Relaxed crystal structures

RbMo3S3 (P63/m), relaxed in r2SCAN:
{"group": "P6_3/m", "cell": {"a": 9.099, "c": 4.423}, "sites": [["Rb", "2c", "1/3", "2/3", 0.25], ["Mo", "6h", 0.0285, 0.1796, 0.25], ["S", "6h", 0.341, 0.2851, 0.25]]}

RbCr3As3 (P21/m), relaxed in r2SCAN:
{"group": "P2_1/m", "cell": {"a": 9.469, "b": 4.269, "c": 9.496, "beta": 119.3}, "sites": [["Rb", "2e", 0.1854, 0.25, 0.358], ["Cr", "2e", 0.3283, 0.25, 0.04], ["Cr", "2e", 0.4755, 0.25, 0.8676], ["Cr", "2e", 0.7101, 0.25, 0.1699], ["As", "2e", 0.1588, 0.25, 0.7315], ["As", "2e", 0.5554, 0.25, 0.3174], ["As", "2e", 0.7817, 0.25, 0.9421]]}

RbCr3As3 (P21/m), no spin, relaxed in r2SCAN:
{"group": "P2_1/m", "cell": {"a": 9.454, "b": 4.087, "c": 9.365, "beta": 119.87}, "sites": [["Rb", "2e", 0.1731, 0.25, 0.3428], ["Cr", "2e", 0.3546, 0.25, 0.0422], ["Cr", "2e", 0.4766, 0.25, 0.8707], ["Cr", "2e", 0.6811, 0.25, 0.1579], ["As", "2e", 0.1723, 0.25, 0.7323], ["As", "2e", 0.5556, 0.25, 0.3259], ["As", "2e", 0.7704, 0.25, 0.9454]]}

Cs4Cd3 (P63/m), relaxed in r2SCAN:
{"group": "P6_3/m", "cell": {"a": 15.188, "c": 5.051}, "sites": [["Cs", "2c", "1/3", "2/3", 0.25], ["Cd", "6h", 0.005, 0.12, 0.25], ["Cs", "6h", 0.3175, 0.3059, 0.25]]}

Ti3S4 (P63/m), relaxed in r2SCAN:
{"group": "P6_3/m", "cell": {"a": 9.476, "c": 3.412}, "sites": [["S", "2c", "1/3", "2/3", 0.25], ["Ti", "6h", 0.4868, 0.1337, 0.25], ["S", "6h", 0.3578, 0.3091, 0.25]]}

RbCu3Te3 (P63/m), relaxed in r2SCAN:
{"group": "P6_3/m", "cell": {"a": 9.993, "c": 4.224}, "sites": [["Rb", "2c", "1/3", "2/3", 0.25], ["Cu", "6h", 0.0225, 0.1654, 0.25], ["Te", "6h", 0.3377, 0.2956, 0.25]]}

CsK3Au3 (P63/m), relaxed in r2SCAN:
{"group": "P6_3/m", "cell": {"a": 11.381, "c": 4.976}, "sites": [["Cs", "2c", "1/3", "2/3", 0.25], ["Au", "6h", 0.4574, 0.0322, 0.25], ["K", "6h", 0.3171, 0.2319, 0.25]]}

CsK3Bi3 (P63/m), relaxed in r2SCAN:
{"group": "P6_3/m", "cell": {"a": 13.209, "c": 5.09}, "sites": [["Cs", "2c", "1/3", "2/3", 0.25], ["Bi", "6h", 0.4626, 0.0405, 0.25], ["K", "6h", 0.3552, 0.2396, 0.25]]}

CsRb3Hg3 (P63/m), relaxed in r2SCAN:
{"group": "P6_3/m", "cell": {"a": 12.879, "c": 5.149}, "sites": [["Cs", "2c", "1/3", "2/3", 0.25], ["Hg", "6h", 0.4688, 0.0404, 0.25], ["Rb", "6h", 0.3205, 0.2263, 0.25]]}
